Relaxed structures: P-3m1 MgO2H2(0001) on P31c Si3N4(10-10)

10 cells of MgO2H2(0001) on 2 of Si3N4(10-10), with [1-100] along [0001]; the film is strained by +3.9% and −0.7% in the plane and −0.2% along its normal. The learned potential PET-MAD placed the film on the substrate, for up to three pairs of terminations. DFT then relaxed up to 6 Å on each side of the interface, with the rest of the substrate held and the rest of the film rigid, and the same atoms of each slab alone.

The interface (80 H, 40 Mg, 96 N, 80 O and 72 Si atoms), relaxed in r2SCAN+rVV10:
368
Lattice="5.6136 0 0 0 15.4883 0 0 0 51.2" pbc="T T F"
Si 5.57 0.753 6.709
Si 5.57 8.497 6.709
N 1.598 1.053 6.851
N 1.598 8.797 6.851
N 2.188 3.832 6.986
N 2.188 11.576 6.986
N 4.275 1.631 7.181
N 0.08 6.882 7.201
N 4.275 9.376 7.181
N 0.08 14.626 7.201
Si 2.639 2.337 7.333
Si 2.639 10.081 7.333
N 2.951 6.314 7.558
N 2.951 14.058 7.558
Si 1.681 7.311 7.811
Si 1.681 15.055 7.811
Si 2.659 4.718 8.301
Si 4.455 6.425 8.32
Si 2.659 12.462 8.301
Si 4.455 14.169 8.32
Si 4.406 1.581 8.999
N 4.346 4.861 8.997
Si 4.406 9.325 8.999
N 4.346 12.605 8.997
N 2.893 2.305 9.15
N 2.893 10.049 9.15
N 0.167 2.429 9.488
N 1.585 7.73 9.481
N 4.462 7.704 9.495
N 0.167 10.174 9.488
N 4.462 15.448 9.495
N 1.585 15.474 9.481
N 1.467 4.974 9.614
N 1.467 12.718 9.614
Si 5.582 4.106 9.926
Si 5.582 11.85 9.926
Si 1.6 1.611 10.012
Si 1.6 9.356 10.012
Si 1.617 6.413 10.565
Si 1.617 14.157 10.565
Si 4.442 7.4 11.167
Si 4.442 15.145 11.167
N 0.223 6.506 11.586
N 3.018 6.502 11.563
N 0.223 14.25 11.586
N 3.018 14.246 11.563
N 1.53 1.687 11.733
N 5.298 3.872 11.658
N 1.53 9.431 11.733
N 5.298 11.616 11.658
N 4.337 1.158 12.039
N 4.337 8.902 12.039
Si 5.612 2.301 12.309
Si 5.612 10.045 12.309
Si 5.612 5.221 12.693
Si 5.612 12.966 12.693
Si 2.806 1.349 12.859
Si 2.806 9.093 12.859
Si 2.806 6.173 13.243
Si 2.806 13.917 13.243
N 1.53 5.03 13.513
N 1.53 12.774 13.513
N 4.337 5.559 13.818
N 4.337 13.303 13.818
N 2.491 0 13.894
N 2.491 7.744 13.894
N 3.025 2.628 14.016
N 0.218 2.664 13.995
N 0.218 10.409 13.995
N 3.025 10.372 14.016
Si 1.64 3.558 14.43
Si 1.64 11.303 14.43
Si 4.447 2.557 15.008
Si 4.447 10.301 15.008
Si 2.806 0.222 15.58
Si 4.447 5.501 15.551
Si 2.806 7.966 15.58
Si 4.447 13.245 15.551
N 4.337 1.028 15.824
N 4.337 8.772 15.824
N 1.644 3.872 16.129
N 4.45 3.872 16.129
N 3.025 6.324 16.108
N 1.644 11.616 16.129
N 4.45 11.616 16.129
N 3.025 14.068 16.108
N 0.218 6.324 16.15
N 0.218 14.068 16.15
N 1.53 1.028 16.434
N 1.53 8.772 16.434
Si 5.612 0.222 16.679
Si 1.64 5.501 16.707
Si 5.612 7.966 16.679
Si 1.64 13.245 16.707
Si 1.64 2.557 17.251
Si 1.64 10.301 17.251
Si 4.447 3.558 17.829
Si 4.447 11.303 17.829
N 0.218 2.628 18.242
N 0.218 10.372 18.242
N 3.025 2.664 18.263
N 3.025 10.409 18.263
N 5.298 0 18.365
N 1.53 5.559 18.44
N 5.298 7.744 18.365
N 1.53 13.303 18.44
N 4.337 5.03 18.745
N 4.337 12.774 18.745
Si 5.612 6.173 19.016
Si 5.612 13.917 19.016
Si 5.612 1.349 19.4
Si 5.612 9.093 19.4
Si 2.806 5.221 19.565
Si 2.806 12.966 19.565
Si 2.806 2.301 19.949
Si 2.806 10.045 19.949
N 1.53 1.158 20.22
N 1.53 8.902 20.22
N 4.351 1.711 20.511
N 4.368 9.477 20.538
N 2.499 3.883 20.618
N 2.508 11.629 20.645
N 0.209 6.523 20.703
N 3.027 6.515 20.676
N 0.212 14.245 20.696
N 3.03 14.252 20.674
Si 1.639 7.413 21.118
Si 1.634 15.143 21.098
Si 4.417 6.434 21.705
Si 4.421 14.163 21.692
Si 4.412 1.632 22.227
Si 2.753 4.121 22.335
Si 4.472 9.387 22.27
Si 2.78 11.853 22.371
N 4.251 4.986 22.647
N 4.277 12.733 22.674
N 2.989 2.45 22.752
N 1.704 7.707 22.802
N 4.405 7.754 22.79
N 3.042 10.199 22.818
N 1.645 15.449 22.769
N 4.372 15.486 22.757
N 0.11 2.325 23.055
N 0.188 10.04 23.148
N 1.485 4.868 23.24
Si 1.634 1.589 23.26
N 1.557 12.638 23.333
Si 1.729 9.304 23.404
Si 5.444 4.754 23.933
Si 1.65 6.431 23.952
Si 5.478 12.478 23.955
Si 1.626 14.235 23.998
Si 4.419 15.104 24.428
Si 4.429 7.376 24.476
N 0.125 6.345 24.731
N 0.085 14.08 24.729
Si 5.491 2.309 24.828
Si 5.547 10.026 24.915
N 1.502 1.668 25.014
N 2.977 6.626 24.98
N 2.845 14.709 25.138
N 1.574 9.377 25.155
N 4.406 1.097 25.317
N 5.044 3.817 25.271
N 5.042 11.548 25.293
N 4.392 8.835 25.4
Si 2.77 0.878 25.748
H 3.006 6.129 25.858
Si 2.893 9.118 26.246
H 3.64 11.204 26.429
H 2.75 4.352 26.68
H 5.537 6.06 26.688
H 5.547 12.169 26.786
H 2.781 13.881 26.822
H 5.416 3.353 26.862
H 0.021 15.371 26.875
H 0.065 8.889 26.963
O 3.168 10.603 27.095
H 3.364 2.161 27.318
O 2.779 1.375 27.407
O 2.735 8.087 27.518
O 2.675 4.487 27.634
O 5.486 6.115 27.665
O 5.473 2.981 27.794
O 0.045 12.291 27.775
O 2.808 13.838 27.796
O 0.076 15.383 27.838
O 0.089 9.162 27.889
Mg 1.699 6.098 28.556
Mg 4.538 4.571 28.672
Mg 4.578 7.658 28.666
Mg 4.744 10.737 28.676
Mg 1.801 12.352 28.721
Mg 4.672 13.796 28.692
Mg 1.671 3.088 28.754
Mg 4.801 1.401 28.862
Mg 1.853 15.298 28.861
Mg 1.774 9.089 28.989
O 3.54 6.141 29.61
O 3.592 2.941 29.694
O 3.671 12.199 29.696
O 0.986 1.456 29.816
O 0.804 4.597 29.776
O 0.854 7.544 29.838
O 3.678 9.22 29.775
O 0.978 10.747 29.8
O 3.724 15.402 29.793
O 0.895 13.817 29.886
H 3.423 6.228 30.56
H 3.612 12.062 30.646
H 3.509 2.867 30.65
H 0.918 4.686 30.726
H 3.877 9.308 30.713
H 1.037 1.561 30.772
H 0.933 7.275 30.758
H 0.957 10.869 30.755
H 0.926 13.756 30.845
H 3.787 15.334 30.751
H 2.783 1.304 31.364
H 5.5 3.066 31.364
H 2.781 4.51 31.357
H 5.373 6.019 31.376
H 2.754 7.784 31.372
H 0.059 9.051 31.368
H 2.693 10.626 31.363
H 5.459 12.309 31.363
H 2.773 13.761 31.358
H 0.012 15.358 31.359
O 2.756 1.417 32.318
O 5.563 2.966 32.318
O 2.756 4.515 32.318
O 5.563 6.064 32.318
O 2.756 7.612 32.318
O 5.563 9.161 32.318
O 2.756 10.71 32.318
O 5.563 12.259 32.318
O 2.756 13.808 32.318
O 5.563 15.357 32.318
Mg 4.62 1.417 33.345
Mg 1.814 2.965 33.345
Mg 4.62 4.514 33.345
Mg 1.814 6.063 33.345
Mg 4.62 7.612 33.345
Mg 1.814 9.161 33.345
Mg 4.62 10.71 33.345
Mg 1.814 12.258 33.345
Mg 4.62 13.807 33.345
Mg 1.814 15.356 33.345
O 0.872 1.416 34.372
O 3.679 2.965 34.372
O 0.872 4.514 34.372
O 3.679 6.063 34.372
O 0.872 7.611 34.372
O 3.679 9.16 34.372
O 0.872 10.709 34.372
O 3.679 12.258 34.372
O 0.872 13.807 34.372
O 3.679 15.356 34.372
H 0.887 1.415 35.337
H 3.694 2.963 35.337
H 0.887 4.512 35.337
H 3.694 6.061 35.337
H 0.887 7.61 35.337
H 3.694 9.159 35.337
H 0.887 10.708 35.337
H 3.694 12.257 35.337
H 0.887 13.805 35.337
H 3.694 15.354 35.337
H 2.739 1.416 35.916
H 5.546 2.965 35.916
H 2.739 4.513 35.916
H 5.546 6.062 35.916
H 2.739 7.611 35.916
H 5.546 9.16 35.916
H 2.739 10.709 35.916
H 5.546 12.258 35.916
H 2.739 13.806 35.916
H 5.546 15.355 35.916
O 2.756 1.417 36.881
O 5.563 2.966 36.881
O 2.756 4.515 36.881
O 5.563 6.064 36.881
O 2.756 7.612 36.881
O 5.563 9.161 36.881
O 2.756 10.71 36.881
O 5.563 12.259 36.881
O 2.756 13.808 36.881
O 5.563 15.357 36.881
Mg 4.62 1.417 37.908
Mg 1.814 2.965 37.908
Mg 4.62 4.514 37.908
Mg 1.814 6.063 37.908
Mg 4.62 7.612 37.908
Mg 1.814 9.161 37.908
Mg 4.62 10.71 37.908
Mg 1.814 12.258 37.908
Mg 4.62 13.807 37.908
Mg 1.814 15.356 37.908
O 0.872 1.416 38.935
O 3.679 2.965 38.935
O 0.872 4.514 38.935
O 3.679 6.063 38.935
O 0.872 7.611 38.935
O 3.679 9.16 38.935
O 0.872 10.709 38.935
O 3.679 12.258 38.935
O 0.872 13.807 38.935
O 3.679 15.356 38.935
H 0.887 1.415 39.9
H 3.694 2.963 39.9
H 0.887 4.512 39.9
H 3.694 6.061 39.9
H 0.887 7.61 39.9
H 3.694 9.159 39.9
H 0.887 10.708 39.9
H 3.694 12.257 39.9
H 0.887 13.805 39.9
H 3.694 15.354 39.9
H 2.731 1.416 40.528
H 5.538 2.965 40.528
H 2.731 4.513 40.528
H 5.538 6.062 40.528
H 2.731 7.611 40.528
H 5.538 9.16 40.528
H 2.731 10.709 40.528
H 5.538 12.258 40.528
H 2.731 13.807 40.528
H 5.538 15.355 40.528
O 2.753 1.418 41.487
O 5.56 2.967 41.487
O 2.753 4.515 41.487
O 5.56 6.064 41.487
O 2.753 7.613 41.487
O 5.56 9.162 41.487
O 2.753 10.711 41.487
O 5.56 12.26 41.487
O 2.753 13.808 41.487
O 5.56 15.357 41.487
Mg 4.617 1.418 42.521
Mg 1.81 2.967 42.521
Mg 4.617 4.516 42.521
Mg 1.81 6.065 42.521
Mg 4.617 7.613 42.521
Mg 1.81 9.162 42.521
Mg 4.617 10.711 42.521
Mg 1.81 12.26 42.521
Mg 4.617 13.809 42.521
Mg 1.81 15.358 42.521
O 0.863 1.418 43.533
O 3.669 2.967 43.533
O 0.863 4.515 43.533
O 3.669 6.064 43.533
O 0.863 7.613 43.533
O 3.669 9.162 43.533
O 0.863 10.711 43.533
O 3.669 12.26 43.533
O 0.863 13.808 43.533
O 3.669 15.357 43.533
H 0.881 1.41 44.489
H 3.688 2.959 44.489
H 0.881 4.508 44.489
H 3.688 6.057 44.489
H 0.881 7.606 44.489
H 3.688 9.154 44.489
H 0.881 10.703 44.489
H 3.688 12.252 44.489
H 0.881 13.801 44.489
H 3.688 15.35 44.489

The strained slab of P-3m1 MgO2H2(0001) alone (80 H, 40 Mg and 80 O atoms), relaxed in r2SCAN+rVV10:
200
Lattice="5.6136 0 0 0 15.4883 0 0 0 32" pbc="T T F"
H 2.753 1.415 7.137
H 5.56 2.963 7.137
H 2.753 4.512 7.137
H 5.56 6.061 7.137
H 2.753 7.61 7.137
H 5.56 9.159 7.137
H 2.753 10.708 7.137
H 5.56 12.257 7.137
H 2.753 13.805 7.137
H 5.56 15.354 7.137
O 2.777 1.417 8.093
O 5.584 2.966 8.093
O 2.777 4.515 8.093
O 5.584 6.063 8.093
O 2.777 7.612 8.093
O 5.584 9.161 8.093
O 2.777 10.71 8.093
O 5.584 12.259 8.093
O 2.777 13.808 8.093
O 5.584 15.356 8.093
Mg 4.637 1.417 9.114
Mg 1.83 2.966 9.114
Mg 4.637 4.515 9.114
Mg 1.83 6.063 9.114
Mg 4.637 7.612 9.114
Mg 1.83 9.161 9.114
Mg 4.637 10.71 9.114
Mg 1.83 12.259 9.114
Mg 4.637 13.808 9.114
Mg 1.83 15.357 9.114
O 0.888 1.417 10.145
O 3.694 2.966 10.145
O 0.888 4.515 10.145
O 3.694 6.064 10.145
O 0.888 7.612 10.145
O 3.694 9.161 10.145
O 0.888 10.71 10.145
O 3.694 12.259 10.145
O 0.888 13.808 10.145
O 3.694 15.357 10.145
H 0.907 1.416 11.107
H 3.713 2.965 11.107
H 0.907 4.514 11.107
H 3.713 6.063 11.107
H 0.907 7.612 11.107
H 3.713 9.16 11.107
H 0.907 10.709 11.107
H 3.713 12.258 11.107
H 0.907 13.807 11.107
H 3.713 15.356 11.107
H 2.75 1.416 11.729
H 5.557 2.965 11.729
H 2.75 4.514 11.729
H 5.557 6.063 11.729
H 2.75 7.611 11.729
H 5.557 9.16 11.729
H 2.75 10.709 11.729
H 5.557 12.258 11.729
H 2.75 13.807 11.729
H 5.557 15.356 11.729
O 2.768 1.417 12.691
O 5.575 2.965 12.691
O 2.768 4.514 12.691
O 5.575 6.063 12.691
O 2.768 7.612 12.691
O 5.575 9.161 12.691
O 2.768 10.71 12.691
O 5.575 12.258 12.691
O 2.768 13.807 12.691
O 5.575 15.356 12.691
Mg 4.633 1.416 13.717
Mg 1.826 2.965 13.717
Mg 4.633 4.514 13.717
Mg 1.826 6.063 13.717
Mg 4.633 7.611 13.717
Mg 1.826 9.16 13.717
Mg 4.633 10.709 13.717
Mg 1.826 12.258 13.717
Mg 4.633 13.807 13.717
Mg 1.826 15.356 13.717
O 0.884 1.415 14.744
O 3.691 2.964 14.744
O 0.884 4.513 14.744
O 3.691 6.062 14.744
O 0.884 7.611 14.744
O 3.691 9.16 14.744
O 0.884 10.709 14.744
O 3.691 12.257 14.744
O 0.884 13.806 14.744
O 3.691 15.355 14.744
H 0.899 1.414 15.709
H 3.706 2.963 15.709
H 0.899 4.512 15.709
H 3.706 6.061 15.709
H 0.899 7.61 15.709
H 3.706 9.158 15.709
H 0.899 10.707 15.709
H 3.706 12.256 15.709
H 0.899 13.805 15.709
H 3.706 15.354 15.709
H 2.751 1.415 16.288
H 5.558 2.964 16.288
H 2.751 4.513 16.288
H 5.558 6.062 16.288
H 2.751 7.611 16.288
H 5.558 9.159 16.288
H 2.751 10.708 16.288
H 5.558 12.257 16.288
H 2.751 13.806 16.288
H 5.558 15.355 16.288
O 2.768 1.417 17.253
O 5.575 2.965 17.253
O 2.768 4.514 17.253
O 5.575 6.063 17.253
O 2.768 7.612 17.253
O 5.575 9.161 17.253
O 2.768 10.71 17.253
O 5.575 12.258 17.253
O 2.768 13.807 17.253
O 5.575 15.356 17.253
Mg 4.633 1.416 18.28
Mg 1.826 2.965 18.28
Mg 4.633 4.514 18.28
Mg 1.826 6.063 18.28
Mg 4.633 7.611 18.28
Mg 1.826 9.16 18.28
Mg 4.633 10.709 18.28
Mg 1.826 12.258 18.28
Mg 4.633 13.807 18.28
Mg 1.826 15.356 18.28
O 0.884 1.415 19.307
O 3.691 2.964 19.307
O 0.884 4.513 19.307
O 3.691 6.062 19.307
O 0.884 7.611 19.307
O 3.691 9.16 19.307
O 0.884 10.709 19.307
O 3.691 12.257 19.307
O 0.884 13.806 19.307
O 3.691 15.355 19.307
H 0.899 1.414 20.272
H 3.706 2.963 20.272
H 0.899 4.512 20.272
H 3.706 6.061 20.272
H 0.899 7.61 20.272
H 3.706 9.158 20.272
H 0.899 10.707 20.272
H 3.706 12.256 20.272
H 0.899 13.805 20.272
H 3.706 15.354 20.272
H 2.743 1.415 20.899
H 5.55 2.964 20.899
H 2.743 4.513 20.899
H 5.55 6.062 20.899
H 2.743 7.611 20.899
H 5.55 9.16 20.899
H 2.743 10.708 20.899
H 5.55 12.257 20.899
H 2.743 13.806 20.899
H 5.55 15.355 20.899
O 2.765 1.417 21.859
O 5.572 2.966 21.859
O 2.765 4.515 21.859
O 5.572 6.064 21.859
O 2.765 7.613 21.859
O 5.572 9.161 21.859
O 2.765 10.71 21.859
O 5.572 12.259 21.859
O 2.765 13.808 21.859
O 5.572 15.357 21.859
Mg 4.629 1.417 22.893
Mg 1.822 2.966 22.893
Mg 4.629 4.515 22.893
Mg 1.822 6.064 22.893
Mg 4.629 7.613 22.893
Mg 1.822 9.162 22.893
Mg 4.629 10.71 22.893
Mg 1.822 12.259 22.893
Mg 4.629 13.808 22.893
Mg 1.822 15.357 22.893
O 0.875 1.417 23.905
O 3.681 2.966 23.905
O 0.875 4.515 23.905
O 3.681 6.064 23.905
O 0.875 7.613 23.905
O 3.681 9.161 23.905
O 0.875 10.71 23.905
O 3.681 12.259 23.905
O 0.875 13.808 23.905
O 3.681 15.357 23.905
H 0.893 1.41 24.861
H 3.7 2.959 24.861
H 0.893 4.507 24.861
H 3.7 6.056 24.861
H 0.893 7.605 24.861
H 3.7 9.154 24.861
H 0.893 10.703 24.861
H 3.7 12.252 24.861
H 0.893 13.8 24.861
H 3.7 15.349 24.861
